Relaxed structures from a DFT study of an O vacancy near the interface of amorphous Al2O3 on amorphous In3GaZn2O8

They can include metastable forms and reference structures, such as a clean host or a free molecule. Learned potentials proposed many of the starting structures, and made any amorphous part.

A reaction's end (Al52Ga10H2In30O157Zn20, charge +2), relaxed in r2SCAN:
271
Lattice="11 0 0 0 11 0 0 0 26.1985" pbc="T T T"
O 0.283 10.059 0.227
O 5.332 7.181 0.313
O 7.517 9.474 0.296
In 8.219 3.535 0.432
In 2.5 3.744 0.672
Zn 6.915 0.263 0.833
Zn 3.544 0.364 0.782
O 9.122 5.256 0.94
Ga 5.649 5.307 0.998
In 3.384 7.495 1.096
O 1.295 7.715 1.071
In 9.39 9.122 1.132
O 5.996 3.291 1.173
O 3.795 5.245 1.39
In 0.038 6.028 1.421
O 9.149 2.241 1.709
Zn 0.021 2.364 1.666
O 3.239 9.688 1.736
O 3.265 2.054 1.913
Zn 1.31 9.773 1.978
O 0.973 3.971 2.258
O 5.83 0.148 2.427
O 9.45 7.48 2.405
O 0.845 0.773 2.609
O 6.477 5.81 2.63
O 8.839 10.543 2.587
Zn 8.41 5.747 2.71
In 5.316 2.148 2.801
O 3.911 7.289 3.131
Zn 4.112 5.231 3.415
Ga 2.326 1.549 3.496
Zn 8.857 2.746 3.544
Ga 10.283 0.061 3.612
O 0.574 6.516 3.581
O 0.231 9.422 3.63
In 4.255 9.475 3.58
O 7.144 1.993 3.938
O 9.409 4.544 3.981
Ga 10.195 7.721 4.127
O 4.725 3.578 4.173
O 6.141 8.951 4.175
In 7.245 10.73 4.161
O 3.568 0.402 4.272
In 0.636 4.444 4.311
Zn 2.303 7.134 4.304
O 10.04 1.551 4.613
In 6.415 6.93 4.582
O 2.644 5.302 4.814
O 1.765 2.601 4.892
O 8.534 7.165 5.006
O 2.939 8.732 5.216
Zn 1.171 9.491 5.393
O 8.9 10.205 5.523
In 6.304 2.911 5.629
O 6.846 5.03 5.643
O 10.851 8.093 5.897
O 6.36 0.507 5.997
Zn 4.319 0.519 6.058
In 8.95 5.016 6.059
In 3.12 3.931 6.219
O 0.096 4.867 6.286
O 5.13 6.94 6.25
In 9.15 1.081 6.486
Zn 1.171 1.611 6.536
O 4.503 2.403 6.591
O 8.118 2.988 6.747
In 8.896 8.441 6.851
O 1.165 10.675 6.864
Zn 0.383 6.575 7.089
In 3.877 8.268 7.132
Zn 5.861 5.501 7.305
O 10.606 2.024 7.521
O 4.301 10.31 7.607
O 2.115 2.858 7.744
O 9.361 6.444 7.653
O 1.782 7.774 7.873
O 7.167 8.75 7.967
In 6.431 10.768 8.018
O 4.167 4.734 8.06
Ga 0.93 9.488 8.226
O 8.361 0.564 8.389
In 3.994 2.547 8.693
O 10.171 9.167 8.79
O 5.948 1.723 8.912
In 7.778 2.793 8.857
O 6.824 4.845 8.896
In 0.368 3.037 9.116
O 4.379 8.028 9.232
Zn 8.637 5.612 9.252
O 9.432 3.868 9.731
Zn 2.267 7.52 9.829
O 1.812 9.656 9.847
In 6.559 8.148 9.895
In 3.95 10.108 9.871
O 3.256 1.075 9.979
In 4.798 5.225 10.036
In 9.265 0.085 10.186
O 6.076 10.192 10.21
Ga 10.148 8.063 10.342
O 10.849 1.358 10.399
O 1.815 3.765 10.401
O 8.496 7.208 10.416
O 0.516 6.912 10.622
Zn 1.498 0.453 10.653
O 4.618 3.265 10.709
Zn 5.948 1.669 10.917
O 7.95 1.687 10.889
O 3.192 6.327 11.061
O 6.013 6.48 11.155
O 9.863 9.521 11.531
Ga 2.989 2.784 11.564
In 9.235 2.957 11.874
In 1.407 5.331 11.854
O 3.741 9.513 12.006
Zn 7.87 6.405 12.157
O 2.118 1.307 12.306
In 4.491 7.458 12.312
O 10.831 4.011 12.475
O 5.313 1.199 12.665
O 7.987 4.556 12.681
O 6.267 8.536 12.686
Zn 5.562 10.318 12.693
O 2.896 4.116 12.84
O 10.03 1.406 13.319
Ga 9.953 8.956 13.306
O 8.732 7.557 13.517
Ga 0.85 1.441 13.582
In 2.497 9.473 13.669
O 0.653 8.396 13.777
O 0.914 5.678 14.026
O 3.421 7.554 14.038
Ga 5.888 1.953 14.207
Al 0.007 4.213 14.196
O 5.604 3.813 14.25
Al 7.37 4.168 14.267
Zn 3.787 4.44 14.407
O 7.691 2.404 14.479
In 7.167 8.535 14.572
O 6.358 10.479 14.64
O 1.363 10.973 14.583
O 1.018 2.876 14.724
O 9.431 9.914 14.834
Al 0.775 7.089 14.977
In 9.159 1.068 15.217
O 9.648 4.394 15.328
O 7.327 5.606 15.393
O 3.081 9.387 15.806
O 4.075 5.763 15.924
O 10.227 7.237 15.895
Al 3.652 7.623 15.872
O 5.651 7.667 15.932
O 5.263 1.541 15.959
Al 9.007 5.937 16.013
Al 6.154 0.028 16.276
O 3.067 3.52 16.306
O 1.942 6.866 16.254
Al 9.784 8.945 16.319
Al 1.825 10.55 16.265
Al 5.793 5.851 16.408
Al 1.301 2.616 16.459
O 8.091 8.461 16.626
O 10.479 2 16.697
O 7.839 0.345 16.783
Al 2.441 5.197 16.758
O 2.162 1.151 16.903
O 0.326 9.708 16.947
Al 4.593 2.86 16.967
O 0.764 4.254 17.118
Al 9.832 3.594 17.244
O 5.761 4.182 17.239
O 5.491 9.832 17.391
Al 6.543 8.283 17.475
O 8.914 5.173 17.624
O 8.069 2.846 17.722
O 3.877 7.733 17.907
O 6.622 6.436 17.975
Al 7.308 4.396 18.091
Al 7.879 1.216 18.306
Al 4.048 9.412 18.31
O 2.547 10.299 18.321
O 4.284 2.052 18.502
O 2.618 5.286 18.523
Al 2.679 1.179 18.717
Al 0.901 9.533 18.664
O 1.464 2.477 18.948
O 10.209 3.468 19.113
Al 1.14 4.33 19.073
Al 2.83 6.929 19.082
O 6.477 0.547 19.179
O 10.161 8.966 19.16
O 1.414 7.961 19.276
O 6.877 8.594 19.252
O 9.209 0.906 19.42
O 0.069 5.715 19.441
Al 10.842 1.861 19.529
O 0.495 0.057 19.68
Al 7.227 6.83 19.652
O 7.522 4.644 19.848
Al 9.441 4.995 19.879
Al 10.671 7.369 19.885
Al 5.098 1.5 20.025
O 8.922 6.772 20.006
O 4.471 9.437 20.084
Al 9.803 10.395 20.056
H 8.193 9.302 20.285
Al 6.19 9.958 20.272
O 3.404 0.821 20.444
O 3.539 6.726 20.698
O 6.028 6.35 20.868
H 8.301 9.729 20.924
O 5.886 2.846 20.992
O 1.81 4.324 20.952
Al 6.25 4.605 21.244
O 0.317 1.909 21.301
O 5.767 0.362 21.419
Al 3.584 10.285 21.488
Al 0.722 0.21 21.617
O 9.827 4.633 21.6
O 0.04 7.428 21.629
O 1.828 9.835 21.566
Al 2.916 5.465 21.744
Al 4.945 7.536 21.65
O 6.312 8.845 21.836
O 10.106 10.437 21.796
Al 1.276 3.103 22.093
Al 6.57 1.722 22.267
O 4.318 4.551 22.365
Al 1.534 8.184 22.392
Al 0.053 5.761 22.508
O 3.609 8.557 22.482
O 8.168 2.354 22.704
O 7.157 4.847 22.815
O 1.844 6.39 22.823
O 2.641 2.364 22.998
Al 8.827 4.16 22.999
Al 7.099 9.39 23.287
O 3.903 10.942 23.27
O 0.595 4.082 23.354
O 0.872 0.423 23.457
Al 4.052 3.271 23.516
O 5.099 6.843 23.468
Al 10.192 9.963 23.493
O 7.082 0.165 23.599
O 8.762 8.863 23.591
O 5.471 2.162 23.685
O 9.715 5.864 23.739
Al 2.527 0.816 23.867
O 0.566 8.82 23.857
Al 6.388 5.803 24.103
Al 4.125 8.191 24.132
Al 5.364 0.238 24.251
Al 8.492 1.545 24.282
Al 9.149 7.312 24.483
O 5.64 9.251 24.542
O 9.726 0.315 24.638
O 9.307 3.368 24.631
O 7.422 7.082 24.85
Al 0.037 3.828 24.992
O 3.912 3.324 25.29
O 2.814 8.221 25.27
Al 0.444 0.588 25.389
O 6.276 4.636 25.429
O 2.271 0.55 25.543
O 7.374 1.864 25.648
Al 0.939 8.442 25.609
Al 5.62 2.681 25.658
O 10.177 7.764 25.817
O 5.132 0.821 25.899
O 0.427 2.314 25.882
Al 6.507 8.248 25.851
O 0.957 4.963 25.973

A reaction's end (Al52Ga10H2In30O157Zn20, charge +2), relaxed in r2SCAN:
271
Lattice="11 0 0 0 11 0 0 0 26.1985" pbc="T T T"
O 7.577 9.517 0.244
O 0.317 10.075 0.206
In 8.227 3.573 0.449
In 2.543 3.788 0.647
O 5.492 7.233 0.559
Zn 3.559 0.391 0.795
Zn 7.012 0.291 0.897
O 9.197 5.255 0.976
Ga 5.708 5.313 1.082
In 3.469 7.522 1.072
O 1.381 7.746 1.074
In 9.422 9.131 1.123
O 5.978 3.27 1.225
O 3.839 5.272 1.392
In 0.089 6.075 1.408
O 9.163 2.264 1.72
Zn 0.032 2.456 1.656
O 3.272 9.713 1.736
O 3.276 2.087 1.909
Zn 1.346 9.757 1.975
O 1.019 4.026 2.248
O 5.864 0.141 2.447
O 9.454 7.516 2.421
O 0.855 0.814 2.559
O 8.841 10.57 2.557
O 6.535 5.737 2.725
Zn 8.468 5.759 2.735
In 5.308 2.134 2.842
O 3.919 7.301 3.14
Zn 4.1 5.24 3.426
Ga 10.312 0.112 3.531
Ga 2.329 1.572 3.476
Zn 8.856 2.75 3.561
O 0.58 6.549 3.581
O 0.239 9.461 3.618
In 4.282 9.48 3.58
O 7.149 1.994 3.961
O 9.439 4.534 4.003
Ga 10.197 7.748 4.14
O 4.71 3.588 4.204
O 6.157 8.941 4.195
In 7.259 10.722 4.183
O 3.583 0.428 4.251
In 0.648 4.473 4.31
Zn 2.312 7.161 4.296
O 10.036 1.529 4.613
In 6.428 6.918 4.601
O 2.642 5.326 4.828
O 1.759 2.613 4.875
O 8.549 7.151 5.021
O 2.948 8.759 5.218
Zn 1.174 9.513 5.382
In 6.31 2.913 5.649
O 8.866 10.176 5.562
O 6.86 5.024 5.682
O 10.859 8.112 5.901
O 6.347 0.497 6.004
Zn 4.314 0.512 6.055
In 8.964 5.005 6.075
In 3.136 3.926 6.201
O 0.109 4.868 6.296
O 5.134 6.939 6.265
In 9.155 1.054 6.489
Zn 1.173 1.615 6.516
O 4.505 2.393 6.595
O 8.13 2.969 6.754
In 8.888 8.428 6.87
O 1.17 10.68 6.866
Zn 0.394 6.58 7.082
In 3.878 8.269 7.136
Zn 5.861 5.501 7.324
O 10.61 2.01 7.51
O 4.291 10.312 7.618
O 2.117 2.859 7.727
O 9.372 6.441 7.666
O 1.787 7.772 7.873
O 7.16 8.74 8
In 6.426 10.758 8.02
O 4.168 4.726 8.066
Ga 0.927 9.481 8.215
O 8.358 0.552 8.396
In 3.991 2.543 8.686
O 10.171 9.155 8.791
O 5.941 1.71 8.911
In 7.775 2.777 8.858
O 6.824 4.828 8.911
In 0.367 3.03 9.095
O 4.364 8.032 9.249
Zn 8.632 5.603 9.253
O 9.434 3.857 9.723
Zn 2.273 7.507 9.827
O 1.802 9.655 9.841
In 6.548 8.15 9.927
In 3.934 10.115 9.873
O 3.231 1.089 9.99
In 4.805 5.202 10.044
In 9.253 0.069 10.194
O 6.057 10.199 10.228
Ga 10.15 8.044 10.338
O 10.826 1.362 10.4
O 1.801 3.735 10.398
O 8.494 7.195 10.423
Zn 1.463 0.434 10.644
O 0.525 6.903 10.63
O 4.618 3.246 10.707
Zn 5.948 1.662 10.92
O 7.942 1.675 10.888
O 3.19 6.3 11.064
O 6.007 6.466 11.167
Ga 2.981 2.725 11.535
O 9.859 9.501 11.532
In 9.249 2.947 11.846
In 1.412 5.3 11.851
O 3.719 9.499 12.003
Zn 7.87 6.363 12.146
O 2.1 1.256 12.305
In 4.473 7.448 12.309
O 10.801 4.05 12.482
O 5.287 1.19 12.664
O 7.968 4.516 12.663
O 6.25 8.536 12.664
Zn 5.542 10.313 12.676
O 2.872 4.051 12.821
O 10.011 1.39 13.292
Ga 9.935 8.919 13.301
O 8.711 7.523 13.513
Ga 0.829 1.411 13.569
In 2.468 9.459 13.657
O 0.635 8.358 13.776
O 3.391 7.541 14.03
O 0.961 5.632 14.082
Ga 5.867 1.928 14.21
O 5.589 3.789 14.244
Al 10.996 4.199 14.205
Al 7.359 4.135 14.251
Zn 3.761 4.385 14.38
O 7.67 2.375 14.483
In 7.142 8.515 14.549
O 6.348 10.46 14.639
O 1.32 10.943 14.582
O 0.99 2.841 14.711
O 9.407 9.886 14.82
Al 0.765 7.066 14.991
In 9.149 1.042 15.19
O 9.624 4.39 15.322
O 7.304 5.575 15.374
O 3.051 9.367 15.8
O 4.028 5.725 15.887
O 10.212 7.221 15.895
Al 3.628 7.603 15.858
O 5.613 7.632 15.906
O 5.241 1.504 15.961
Al 8.977 5.932 16.007
Al 6.159 0.009 16.277
O 3.03 3.467 16.283
O 1.919 6.855 16.29
Al 9.753 8.929 16.313
Al 1.785 10.513 16.259
Al 1.262 2.568 16.447
Al 5.749 5.796 16.351
O 8.063 8.407 16.595
O 10.444 1.983 16.668
Al 2.4 5.144 16.708
O 7.848 0.323 16.775
O 2.108 1.102 16.925
Al 4.55 2.813 16.965
O 0.281 9.704 16.953
O 0.724 4.216 17.093
Al 9.814 3.584 17.227
O 5.719 4.134 17.206
Al 6.518 8.227 17.447
O 5.499 9.806 17.39
O 8.891 5.171 17.628
O 8.064 2.862 17.69
O 6.577 6.369 17.913
O 3.843 7.722 17.887
Al 7.261 4.386 18.058
Al 7.923 1.236 18.273
Al 4.057 9.391 18.306
O 2.548 10.254 18.363
O 4.232 2.024 18.508
O 2.565 5.245 18.473
Al 2.638 1.129 18.737
Al 0.808 9.567 18.686
Al 2.664 6.921 18.931
O 1.456 2.464 18.964
O 6.475 0.621 19.117
O 10.208 3.456 19.116
Al 1.091 4.309 19.056
O 1.294 7.964 19.221
O 6.854 8.494 19.216
O 10.072 9.006 19.198
O 9.256 0.938 19.377
O 0.031 5.717 19.426
Al 10.85 1.834 19.566
Al 7.194 6.716 19.577
O 0.522 0.045 19.715
O 7.423 4.678 19.828
Al 10.581 7.38 19.849
Al 9.412 4.973 19.861
Al 5.087 1.485 20.011
O 8.867 6.74 20.012
O 4.635 9.336 20.087
Al 6.474 10.043 20.141
Al 9.57 10.375 20.153
O 3.425 0.75 20.453
O 3.413 6.774 20.543
H 8.036 10.206 20.67
O 5.949 6.401 20.835
O 1.779 4.352 20.946
O 5.876 2.801 21.007
Al 4.823 7.743 21.075
O 0.36 1.873 21.333
Al 6.112 4.62 21.298
O 5.75 0.261 21.4
Al 0.789 0.136 21.57
O 9.779 4.616 21.589
O 10.923 7.398 21.607
H 7.424 8.15 21.584
O 1.95 9.741 21.632
Al 3.745 10.291 21.556
Al 2.909 5.523 21.673
O 10.182 10.379 21.817
O 6.689 8.715 21.871
Al 1.296 3.106 22.091
O 4.326 4.563 22.238
Al 6.567 1.667 22.274
Al 1.336 8.178 22.367
O 4.053 8.6 22.409
Al 0.021 5.73 22.467
O 8.152 2.363 22.703
O 1.85 6.468 22.748
O 7.108 4.874 22.831
O 2.667 2.398 23.011
Al 8.773 4.158 22.98
O 0.613 4.118 23.331
O 3.919 10.961 23.322
Al 7.205 9.446 23.424
O 0.907 0.373 23.463
Al 4.093 3.318 23.492
Al 10.257 10.044 23.535
O 7.079 0.203 23.603
O 5.481 2.173 23.679
O 9.731 5.876 23.737
O 8.848 8.916 23.697
Al 2.54 0.846 23.88
O 0.539 8.792 23.872
O 4.969 6.597 23.969
Al 4.192 8.112 24.085
Al 6.439 5.785 24.226
Al 5.374 0.24 24.303
Al 8.52 1.617 24.304
Al 9.224 7.329 24.521
O 5.707 9.239 24.542
O 9.306 3.402 24.612
O 9.755 0.393 24.656
O 7.492 7.103 24.876
Al 0.038 3.893 24.975
O 2.865 8.291 25.225
O 3.986 3.409 25.269
Al 0.466 0.644 25.425
O 2.285 0.649 25.566
O 6.463 4.612 25.553
Al 1.008 8.458 25.608
O 7.399 1.874 25.675
Al 5.645 2.685 25.702
O 5.148 0.846 25.93
O 0.42 2.378 25.872
O 0.998 5.006 25.947
O 10.257 7.726 25.872
Al 6.551 8.248 25.881

A reaction's end (Al52Ga10H2In30O157Zn20, charge +2), relaxed in r2SCAN:
271
Lattice="11 0 0 0 11 0 0 0 26.1985" pbc="T T T"
O 0.262 10.045 0.229
O 5.327 7.164 0.311
O 7.508 9.457 0.299
In 8.212 3.517 0.429
In 2.486 3.738 0.693
Zn 6.901 0.244 0.84
Zn 3.52 0.36 0.781
O 9.107 5.242 0.936
Ga 5.64 5.294 0.997
In 3.379 7.488 1.095
O 1.291 7.705 1.068
In 9.383 9.11 1.133
O 5.99 3.281 1.177
O 3.788 5.239 1.397
In 0.023 6.022 1.415
O 9.138 2.226 1.709
Zn 0.011 2.341 1.672
O 3.228 9.681 1.737
O 3.256 2.041 1.922
Zn 1.3 9.763 1.978
O 0.958 3.952 2.263
O 5.824 0.137 2.438
O 9.444 7.464 2.403
O 0.836 0.755 2.619
O 6.468 5.801 2.631
O 8.832 10.53 2.591
Zn 8.401 5.732 2.709
In 5.306 2.139 2.807
O 3.91 7.287 3.129
Zn 4.117 5.231 3.419
Ga 2.317 1.534 3.503
Zn 8.853 2.74 3.542
Ga 10.268 0.042 3.632
O 0.573 6.505 3.575
O 0.224 9.406 3.631
In 4.255 9.471 3.576
O 7.138 1.989 3.937
O 9.405 4.538 3.982
Ga 10.194 7.708 4.125
O 4.723 3.574 4.179
O 6.138 8.946 4.183
In 7.242 10.725 4.164
O 3.568 0.396 4.277
In 0.634 4.436 4.312
Zn 2.3 7.128 4.3
O 10.038 1.55 4.611
In 6.416 6.926 4.584
O 2.643 5.297 4.813
O 1.764 2.594 4.896
O 8.534 7.163 5.008
O 2.938 8.726 5.214
Zn 1.171 9.482 5.392
O 8.914 10.207 5.513
In 6.306 2.909 5.631
O 6.848 5.027 5.644
O 10.853 8.083 5.895
O 6.367 0.504 6
Zn 4.323 0.514 6.059
In 8.951 5.014 6.06
In 3.126 3.924 6.214
O 5.128 6.932 6.249
O 0.095 4.862 6.286
In 9.153 1.083 6.487
Zn 1.175 1.607 6.542
O 4.507 2.397 6.594
O 8.121 2.987 6.748
In 8.903 8.44 6.849
O 1.166 10.67 6.86
Zn 0.387 6.569 7.091
In 3.88 8.264 7.129
Zn 5.864 5.498 7.306
O 10.609 2.023 7.526
O 4.306 10.304 7.606
O 2.119 2.858 7.746
O 9.364 6.442 7.654
O 1.785 7.772 7.872
O 7.173 8.75 7.96
In 6.436 10.768 8.02
O 4.171 4.73 8.06
Ga 0.935 9.487 8.225
O 8.366 0.564 8.39
In 3.998 2.549 8.695
O 10.175 9.166 8.786
O 5.954 1.724 8.913
In 7.783 2.795 8.859
O 6.829 4.846 8.897
In 0.374 3.039 9.12
O 4.386 8.024 9.228
Zn 8.642 5.613 9.254
O 9.437 3.869 9.734
Zn 2.27 7.521 9.827
O 1.818 9.655 9.846
In 6.565 8.145 9.887
In 3.957 10.104 9.868
O 3.267 1.071 9.976
In 4.801 5.228 10.034
In 9.273 0.09 10.187
O 6.083 10.189 10.207
Ga 10.153 8.065 10.339
O 10.861 1.358 10.399
O 1.823 3.769 10.403
O 8.501 7.211 10.415
O 0.519 6.913 10.62
Zn 1.51 0.457 10.652
O 4.623 3.268 10.71
Zn 5.952 1.671 10.916
O 7.956 1.691 10.89
O 3.197 6.332 11.06
O 6.018 6.483 11.154
O 9.87 9.524 11.527
Ga 2.997 2.795 11.571
In 9.234 2.966 11.879
In 1.412 5.336 11.853
O 3.749 9.516 12.005
Zn 7.875 6.415 12.159
O 2.128 1.314 12.306
In 4.498 7.462 12.31
O 10.836 4.016 12.472
O 5.319 1.206 12.665
O 7.995 4.569 12.69
O 6.273 8.539 12.688
Zn 5.567 10.323 12.693
O 2.908 4.13 12.844
O 10.038 1.413 13.317
Ga 9.961 8.962 13.302
O 8.74 7.566 13.518
Ga 0.858 1.444 13.58
In 2.507 9.476 13.668
O 0.663 8.402 13.774
O 0.919 5.683 14.022
O 3.435 7.557 14.041
Ga 5.894 1.969 14.202
Al 0.013 4.218 14.193
O 5.615 3.827 14.256
Al 7.38 4.182 14.277
Zn 3.803 4.463 14.408
O 7.699 2.413 14.472
In 7.171 8.541 14.572
O 6.355 10.483 14.638
O 1.372 10.976 14.582
O 1.028 2.884 14.718
O 9.445 9.926 14.828
Al 0.785 7.094 14.973
In 9.166 1.077 15.214
O 9.652 4.402 15.324
O 7.333 5.62 15.408
O 3.094 9.393 15.805
O 4.094 5.776 15.935
O 10.239 7.244 15.89
Al 3.664 7.63 15.875
O 5.273 1.563 15.959
Al 9.018 5.947 16.015
O 5.664 7.69 15.951
O 1.952 6.872 16.25
Al 6.151 0.043 16.269
O 3.078 3.534 16.302
Al 9.797 8.952 16.309
Al 1.835 10.553 16.265
Al 5.808 5.881 16.438
Al 1.314 2.623 16.451
O 8.107 8.477 16.616
O 10.492 2.004 16.688
O 7.836 0.352 16.776
Al 2.45 5.206 16.76
O 2.173 1.157 16.894
O 0.335 9.707 16.945
Al 4.607 2.884 16.969
O 0.772 4.259 17.113
Al 9.845 3.601 17.234
O 5.774 4.209 17.265
O 5.499 9.856 17.401
Al 6.572 8.323 17.485
O 8.931 5.184 17.625
O 8.085 2.857 17.687
O 3.88 7.737 17.912
O 6.647 6.48 18.005
Al 7.334 4.403 18.097
Al 7.881 1.236 18.288
Al 4.054 9.416 18.307
O 2.55 10.298 18.308
O 4.281 2.069 18.496
O 2.624 5.288 18.524
Al 2.683 1.181 18.704
Al 0.912 9.519 18.656
O 1.471 2.477 18.941
O 10.218 3.462 19.105
Al 1.149 4.329 19.074
Al 2.842 6.926 19.093
O 6.485 0.602 19.198
O 10.149 8.946 19.156
O 1.419 7.955 19.285
O 6.949 8.674 19.254
O 9.222 0.902 19.391
O 0.075 5.709 19.445
Al 10.854 1.858 19.515
O 0.5 0.044 19.662
Al 7.258 6.937 19.666
O 7.569 4.567 19.853
Al 9.45 4.978 19.885
Al 10.67 7.359 19.893
Al 5.079 1.523 20.026
O 8.932 6.747 20.026
Al 9.817 10.385 20.021
O 4.486 9.442 20.073
Al 6.2 9.974 20.271
O 3.386 0.824 20.428
O 3.558 6.703 20.704
H 7.946 10.807 20.793
O 6.066 6.352 20.85
O 5.847 2.869 21.011
O 1.808 4.315 20.954
H 8.047 10.099 21.051
Al 6.326 4.606 21.206
O 0.314 1.89 21.292
O 5.704 0.376 21.424
Al 3.607 10.293 21.483
Al 0.726 0.189 21.598
O 9.841 4.611 21.605
O 0.041 7.422 21.632
O 1.847 9.831 21.563
Al 4.96 7.517 21.653
Al 2.911 5.456 21.76
O 6.33 8.844 21.827
O 10.121 10.38 21.76
Al 1.268 3.09 22.091
Al 6.515 1.739 22.284
O 4.268 4.556 22.441
Al 1.535 8.181 22.389
Al 0.056 5.754 22.513
O 3.625 8.55 22.471
O 8.136 2.339 22.697
O 7.166 4.843 22.807
O 1.84 6.392 22.828
O 2.618 2.332 23.007
Al 8.83 4.149 22.999
Al 7.094 9.377 23.297
O 3.89 10.922 23.286
O 0.844 0.393 23.447
O 0.601 4.071 23.36
O 5.114 6.845 23.459
Al 10.198 9.953 23.477
O 7.059 0.155 23.596
Al 4.009 3.259 23.551
O 8.76 8.857 23.593
O 5.44 2.154 23.709
O 9.713 5.853 23.737
Al 2.501 0.782 23.864
O 0.565 8.806 23.856
Al 6.38 5.784 24.096
Al 4.122 8.183 24.125
Al 5.349 0.221 24.267
Al 8.469 1.528 24.273
Al 9.145 7.301 24.481
O 5.637 9.237 24.547
O 9.707 0.301 24.624
O 9.299 3.35 24.621
O 7.419 7.064 24.848
Al 0.03 3.81 24.993
O 3.886 3.296 25.323
O 2.813 8.211 25.265
Al 0.418 0.572 25.391
O 6.256 4.618 25.423
O 2.244 0.525 25.541
O 7.361 1.851 25.647
Al 0.933 8.43 25.606
Al 5.604 2.667 25.667
O 10.172 7.746 25.818
O 5.123 0.802 25.915
O 0.406 2.295 25.884
Al 6.504 8.227 25.851
O 0.943 4.947 25.979
